Relaxed structures: I4/mmm In(110) on Pm-3m TbMg(110)

11 cells of In(110) on 6 of TbMg(110), with [1-1-3] along [001]; the film is strained by +3.2% and −2.8% in the plane and +0.1% along its normal. The learned potential PET-MAD placed the film on the substrate, for up to three pairs of terminations. DFT then relaxed up to 6 Å on each side of the interface, with the rest of the substrate held and the rest of the film rigid, and the same atoms of each slab alone.

The interface (In55Mg30Tb30), relaxed in r2SCAN+rVV10:
115
Lattice="-7.577 0 0 -3.7885 -16.0732 0 0 0 35.84" pbc="T T F"
Mg -9.473 -13.404 6.626
Mg -5.684 -13.404 6.626
Mg -5.684 -8.046 6.626
Mg -1.896 -8.046 6.626
Mg -5.684 -2.688 6.626
Mg -1.896 -2.688 6.626
Tb -7.578 -10.726 6.784
Tb -3.789 -10.726 6.784
Tb -7.578 -5.368 6.784
Tb -3.789 -5.368 6.784
Tb -7.578 -0.011 6.784
Tb -3.789 -0.011 6.784
Tb -7.582 -13.396 9.299
Tb -3.793 -13.396 9.299
Tb -7.582 -8.038 9.299
Tb -3.793 -8.038 9.299
Tb -7.582 -2.68 9.299
Tb -3.793 -2.68 9.299
Mg -9.472 -10.716 9.386
Mg -5.683 -10.716 9.386
Mg -5.683 -5.358 9.386
Mg -1.895 -5.358 9.386
Mg -5.683 0 9.386
Mg -1.895 0 9.386
Mg -9.471 -13.394 12.02
Mg -5.683 -13.394 12.02
Tb -7.577 -10.716 12.02
Tb -3.788 -10.716 12.02
Mg -5.683 -8.037 12.02
Mg -1.894 -8.037 12.02
Tb -7.577 -5.358 12.02
Tb -3.788 -5.358 12.02
Mg -5.683 -2.679 12.02
Mg -1.894 -2.679 12.02
Tb -3.788 0 12.02
Tb 0 0 12.02
Mg -1.835 -5.343 14.636
Mg -9.463 -16.049 14.653
Mg -5.718 -16.038 14.677
Tb -7.597 -13.352 14.692
Tb -3.786 -13.388 14.716
Mg -9.521 -10.684 14.709
Mg -5.625 -10.705 14.687
Tb -7.569 -8.043 14.676
Tb -3.8 -8.011 14.687
Mg -5.737 -5.331 14.656
Tb -7.587 -2.642 14.705
Tb -3.792 -2.648 14.754
Tb -3.756 -5.473 17.149
Tb -7.646 -15.8 17.339
Tb -7.533 -10.878 17.255
Tb -7.584 -0.2 17.252
Mg -5.447 -13.406 17.446
Mg -9.202 -8.015 17.382
Mg -5.931 -7.966 17.426
Tb -7.584 -5.09 17.381
Mg -9.752 -13.357 17.497
Tb -3.799 -10.499 17.459
Mg -5.4 -2.645 17.501
Mg -2.21 -2.602 17.52
In -3.682 -7.78 19.545
In -7.584 -2.581 19.607
In -7.534 -13.208 19.711
In -5.358 -4.873 19.724
In -5.666 -16.032 19.778
In -9.167 -10.211 19.813
In -2.243 -4.81 19.775
In -9.741 -15.738 19.855
In -5.887 -10.099 19.899
In -7.579 -7.129 19.945
In -3.873 -12.702 20.036
In -3.948 -0.292 22.043
In -2.402 -2.921 22.076
In -4.747 -14.73 22.308
In -9.227 -13.501 22.258
In -6.213 -11.936 22.301
In -3.155 -10.483 22.313
In -7.694 -9.045 22.284
In -4.76 -7.596 22.253
In -6.998 -1.534 22.291
In -1.515 -6.042 22.437
In -5.855 -4.566 22.511
In -10.181 -15.596 24.638
In -7.081 -14.134 24.638
In -3.981 -12.673 24.638
In -8.459 -11.212 24.638
In -5.359 -9.751 24.638
In -2.259 -8.29 24.638
In -6.737 -6.828 24.638
In -3.637 -5.367 24.638
In -8.114 -3.906 24.638
In -5.015 -2.445 24.638
In -1.915 -0.984 24.638
In -4.841 -14.87 26.975
In -9.319 -13.409 26.975
In -6.219 -11.948 26.975
In -3.119 -10.487 26.975
In -7.597 -9.025 26.975
In -4.497 -7.564 26.975
In -8.974 -6.103 26.975
In -5.875 -4.642 26.975
In -2.775 -3.181 26.975
In -7.252 -1.72 26.975
In -4.153 -0.258 26.975
In -10.18 -15.597 29.312
In -7.08 -14.136 29.312
In -3.98 -12.675 29.312
In -8.457 -11.213 29.312
In -5.358 -9.752 29.312
In -2.258 -8.291 29.312
In -6.735 -6.83 29.312
In -3.636 -5.368 29.312
In -8.113 -3.907 29.312
In -5.013 -2.446 29.312
In -1.914 -0.985 29.312

The strained slab of I4/mmm In(110) alone (In55), relaxed in r2SCAN+rVV10:
55
Lattice="-7.577 0 0 -3.7885 -16.0732 0 0 0 22.4" pbc="T T F"
In -10.187 -15.59 6.483
In -7.089 -14.128 6.479
In -3.985 -12.669 6.484
In -8.47 -11.208 6.483
In -5.345 -9.737 6.481
In -2.256 -8.284 6.477
In -6.752 -6.823 6.475
In -3.642 -5.358 6.476
In -8.132 -3.901 6.478
In -5.029 -2.437 6.48
In -1.934 -0.984 6.484
In -4.855 -14.856 8.865
In -9.327 -13.396 8.871
In -6.228 -11.93 8.861
In -3.127 -10.47 8.873
In -7.598 -9.012 8.864
In -4.507 -7.544 8.862
In -8.986 -6.092 8.869
In -5.888 -4.626 8.86
In -2.789 -3.167 8.87
In -7.267 -1.705 8.866
In -4.165 -0.244 8.869
In -10.193 -15.566 11.2
In -7.094 -14.105 11.2
In -3.994 -12.643 11.2
In -8.471 -11.182 11.2
In -5.372 -9.721 11.2
In -2.272 -8.26 11.2
In -6.749 -6.799 11.2
In -3.65 -5.337 11.2
In -8.127 -3.876 11.2
In -5.027 -2.415 11.2
In -1.928 -0.954 11.2
In -4.854 -14.841 13.537
In -9.331 -13.379 13.537
In -6.232 -11.918 13.537
In -3.132 -10.457 13.537
In -7.609 -8.996 13.537
In -4.51 -7.534 13.537
In -8.987 -6.073 13.537
In -5.887 -4.612 13.537
In -2.788 -3.151 13.537
In -7.265 -1.69 13.537
In -4.165 -0.229 13.537
In -10.192 -15.567 15.874
In -7.092 -14.106 15.874
In -3.993 -12.645 15.874
In -8.47 -11.184 15.874
In -5.37 -9.722 15.874
In -2.271 -8.261 15.874
In -6.748 -6.8 15.874
In -3.648 -5.339 15.874
In -8.126 -3.877 15.874
In -5.026 -2.416 15.874
In -1.926 -0.955 15.874
